Relaxed structures: Pm-3m PrMg(111) on P-3m1 SrMg2Bi2(0001)

3 cells of PrMg(111) on 4 of SrMg2Bi2(0001), with [11-2] along [11-20]; the film is strained by +0.2% and +0.2% in the plane and +0.0% along its normal. The learned potential PET-MAD placed the film on the substrate, for up to three pairs of terminations. DFT then relaxed up to 6 Å on each side of the interface, with the rest of the substrate held and the rest of the film rigid, and the same atoms of each slab alone.

The interface (24 Bi, 42 Mg, 18 Pr and 12 Sr atoms), relaxed in r2SCAN+rVV10:
96
Lattice="9.5916 0 0 -4.7958 8.3066 0 0 0 50.4" pbc="T T F"
Mg 2.395 1.388 7.411
Mg 7.191 1.388 7.411
Mg -0.002 5.541 7.411
Mg 4.793 5.541 7.411
Bi 0 2.771 7.983
Bi 4.796 2.771 7.983
Bi -2.398 6.924 7.983
Bi 2.398 6.924 7.983
Sr 0.004 0.002 10.111
Sr 4.8 0.002 10.111
Sr -2.394 4.156 10.111
Sr 2.402 4.156 10.111
Bi 2.398 1.384 12.141
Bi 7.194 1.384 12.141
Bi 0 5.538 12.141
Bi 4.796 5.538 12.141
Mg 0 2.769 13.102
Mg 4.796 2.769 13.102
Mg -2.398 6.922 13.102
Mg 2.398 6.922 13.102
Mg 2.398 1.384 15.092
Mg 7.194 1.384 15.092
Mg 0 5.538 15.092
Mg 4.796 5.538 15.092
Bi 0 2.769 16.052
Bi 4.796 2.769 16.052
Bi -2.398 6.922 16.052
Bi 2.398 6.922 16.052
Sr 0 0 18.066
Sr 4.796 0 18.066
Sr -2.398 4.153 18.066
Sr 2.398 4.153 18.066
Bi 2.398 1.384 20.08
Bi 7.194 1.384 20.08
Bi 0 5.538 20.08
Bi 4.796 5.538 20.08
Mg 0 2.769 21.041
Mg 4.796 2.769 21.041
Mg -2.398 6.922 21.041
Mg 2.398 6.922 21.041
Mg 2.398 1.384 23.031
Mg 7.194 1.384 23.031
Mg 0 5.538 23.031
Mg 4.796 5.538 23.031
Bi 0 2.769 23.991
Bi 4.796 2.769 23.991
Bi -2.398 6.922 23.991
Bi 2.398 6.922 23.991
Sr 7.184 4.119 25.923
Sr 4.816 0.065 26.028
Sr 2.429 4.142 26.001
Sr 9.557 0.008 26.064
Bi 2.354 1.38 27.939
Bi -0.026 5.584 27.902
Bi 4.869 5.528 27.951
Bi 7.226 1.468 28.771
Mg 0.293 2.961 29.183
Mg -2.387 4.605 29.395
Mg 2.477 5.968 29.46
Mg -1.126 7.796 29.634
Pr 4.409 2.892 30.095
Pr -4.561 8.064 30.306
Mg 6.328 0.008 31.359
Pr -0.004 5.422 31.353
Mg 1.631 2.612 31.958
Mg 6.296 5.491 32.044
Pr 7.938 2.659 32.441
Pr 3.009 5.658 32.944
Pr -1.424 8.202 33.002
Mg 4.784 2.843 33.788
Mg 0.065 0.022 33.871
Mg -0.152 5.324 34.379
Pr 6.398 0.016 35.104
Pr 1.619 2.737 35.205
Pr 6.323 5.541 35.245
Mg 3.183 -0.001 36.298
Mg 7.978 2.768 36.298
Mg 3.183 5.537 36.298
Pr 9.577 -0.001 37.427
Pr 4.781 2.768 37.427
Pr -0.015 5.537 37.427
Mg 1.585 2.764 38.563
Mg 6.38 5.533 38.563
Mg 1.584 8.302 38.563
Pr 7.979 2.761 39.693
Pr 3.184 5.53 39.693
Pr -1.612 8.299 39.693
Mg 4.787 2.754 41.023
Mg -0.009 5.523 41.023
Mg 4.787 8.292 41.023
Pr 1.591 2.753 41.935
Pr 6.387 5.521 41.935
Pr 1.591 8.29 41.935
Mg 7.988 2.753 42.856
Mg 3.192 5.522 42.856
Mg -1.604 8.291 42.856

The strained slab of Pm-3m PrMg(111) alone (18 Mg and 18 Pr atoms), relaxed in r2SCAN+rVV10:
36
Lattice="9.5916 0 0 -4.7958 8.3066 0 0 0 25.6" pbc="T T F"
Pr 4.774 2.713 6.815
Pr -0.04 5.488 6.816
Pr 4.759 8.24 6.815
Mg 1.572 2.721 7.86
Mg 6.366 5.49 7.885
Mg 1.572 8.258 7.88
Pr 7.965 2.708 8.966
Pr 3.159 5.473 8.969
Pr -1.634 8.252 8.966
Mg 4.768 2.71 10.101
Mg -0.037 5.483 10.101
Mg 4.761 8.242 10.101
Pr 1.568 2.713 11.215
Pr 6.364 5.481 11.226
Pr 1.568 8.251 11.224
Mg 7.955 2.699 12.337
Mg 3.159 5.468 12.337
Mg -1.637 8.237 12.337
Pr 4.758 2.699 13.466
Pr -0.038 5.468 13.466
Pr 4.758 8.237 13.466
Mg 1.561 2.695 14.602
Mg 6.357 5.464 14.602
Mg 1.561 8.233 14.602
Pr 7.956 2.692 15.732
Pr 3.16 5.461 15.732
Pr -1.636 8.229 15.732
Mg 4.763 2.685 17.062
Mg -0.033 5.454 17.062
Mg 4.763 8.223 17.062
Pr 1.568 2.683 17.975
Pr 6.363 5.452 17.975
Pr 1.568 8.221 17.975
Mg 7.965 2.684 18.896
Mg 3.169 5.453 18.896
Mg -1.627 8.222 18.896

The interface (24 Bi, 42 Mg, 18 Pr and 12 Sr atoms), relaxed in r2SCAN+rVV10:
96
Lattice="9.5916 0 0 -4.7958 8.3066 0 0 0 50.4" pbc="T T F"
Mg 2.395 1.388 7.521
Mg 7.191 1.388 7.521
Mg -0.002 5.541 7.521
Mg 4.793 5.541 7.521
Bi 0 2.771 8.093
Bi 4.796 2.771 8.093
Bi -2.398 6.924 8.093
Bi 2.398 6.924 8.093
Sr 0.004 0.002 10.221
Sr 4.8 0.002 10.221
Sr -2.394 4.156 10.221
Sr 2.402 4.156 10.221
Bi 2.398 1.384 12.251
Bi 7.194 1.384 12.251
Bi 0 5.538 12.251
Bi 4.796 5.538 12.251
Mg 0 2.769 13.212
Mg 4.796 2.769 13.212
Mg -2.398 6.922 13.212
Mg 2.398 6.922 13.212
Mg 2.398 1.384 15.202
Mg 7.194 1.384 15.202
Mg 0 5.538 15.202
Mg 4.796 5.538 15.202
Bi 0 2.769 16.163
Bi 4.796 2.769 16.163
Bi -2.398 6.922 16.163
Bi 2.398 6.922 16.163
Sr 0 0 18.176
Sr 4.796 0 18.176
Sr -2.398 4.153 18.176
Sr 2.398 4.153 18.176
Bi 2.398 1.384 20.19
Bi 7.194 1.384 20.19
Bi 0 5.538 20.19
Bi 4.796 5.538 20.19
Mg 0 2.769 21.151
Mg 4.796 2.769 21.151
Mg -2.398 6.922 21.151
Mg 2.398 6.922 21.151
Mg 2.398 1.384 23.141
Mg 7.194 1.384 23.141
Mg 0 5.538 23.141
Mg 4.796 5.538 23.141
Bi 0 2.769 24.102
Bi 4.796 2.769 24.102
Bi -2.398 6.922 24.102
Bi 2.398 6.922 24.102
Sr 0.033 0.006 26.095
Sr 7.128 4.178 26.127
Sr -0.014 8.215 26.063
Sr 2.445 4.24 26.154
Bi 7.035 1.283 28.083
Bi 2.69 1.514 28.067
Bi -0.077 5.494 28.223
Bi 4.834 5.75 28.401
Mg -0.001 2.661 28.635
Mg 2.19 6.649 29.546
Mg 0.976 0.091 29.801
Mg 6.121 3.458 29.828
Mg 2.901 3.497 30.323
Mg -1.995 6.102 30.311
Mg 7.91 0.952 30.918
Pr 4.535 0.608 31.007
Pr -0.171 3.843 31.748
Pr 4.676 6.011 31.782
Mg 1.373 0.843 32.637
Mg 1.483 6.531 32.665
Mg 6.25 3.198 32.768
Pr 2.986 3.517 33.804
Pr -1.785 6.338 33.797
Pr 7.942 0.728 34.058
Mg 4.68 0.784 34.722
Mg -0.182 3.555 35.03
Mg 4.647 6.252 35.054
Pr 1.44 0.753 36.09
Pr 6.236 3.522 36.09
Pr 1.44 6.29 36.09
Mg 7.835 0.753 37.219
Mg 3.039 3.522 37.219
Mg -1.757 6.29 37.219
Pr 4.639 0.75 38.339
Pr -0.157 3.519 38.339
Pr 4.639 6.288 38.339
Mg 1.446 0.749 39.579
Mg 6.241 3.517 39.579
Mg 1.445 6.286 39.579
Pr 7.843 0.745 40.71
Pr 3.047 3.514 40.71
Pr -1.748 6.283 40.71
Mg 4.65 0.743 41.704
Mg -0.146 3.511 41.704
Mg 4.65 6.28 41.704
Pr 1.456 0.736 42.846
Pr 6.252 3.505 42.846
Pr 1.456 6.274 42.846

The strained slab of Pm-3m PrMg(111) alone (18 Mg and 18 Pr atoms), relaxed in r2SCAN+rVV10:
36
Lattice="9.5916 0 0 -4.7958 8.3066 0 0 0 25.6" pbc="T T F"
Mg 7.903 0.869 6.746
Mg 3.107 3.638 6.746
Mg -1.689 6.407 6.746
Pr 4.709 0.874 7.796
Pr -0.087 3.643 7.796
Pr 4.709 6.411 7.796
Mg 1.511 0.872 8.556
Mg 6.307 3.641 8.556
Mg 1.511 6.41 8.556
Pr 7.903 0.868 9.916
Pr 3.108 3.637 9.916
Pr -1.688 6.406 9.916
Mg 4.702 0.861 11.074
Mg -0.094 3.63 11.074
Mg 4.702 6.399 11.074
Pr 1.506 0.863 12.135
Pr 6.302 3.632 12.135
Pr 1.506 6.401 12.135
Mg 7.901 0.863 13.264
Mg 3.105 3.632 13.264
Mg -1.691 6.401 13.264
Pr 4.705 0.86 14.384
Pr -0.091 3.629 14.384
Pr 4.705 6.398 14.384
Mg 1.512 0.859 15.624
Mg 6.307 3.628 15.624
Mg 1.512 6.397 15.624
Pr 7.909 0.855 16.755
Pr 3.114 3.624 16.755
Pr -1.682 6.393 16.755
Mg 4.716 0.853 17.749
Mg -0.08 3.622 17.749
Mg 4.716 6.391 17.749
Pr 1.522 0.846 18.891
Pr 6.318 3.615 18.891
Pr 1.522 6.384 18.891
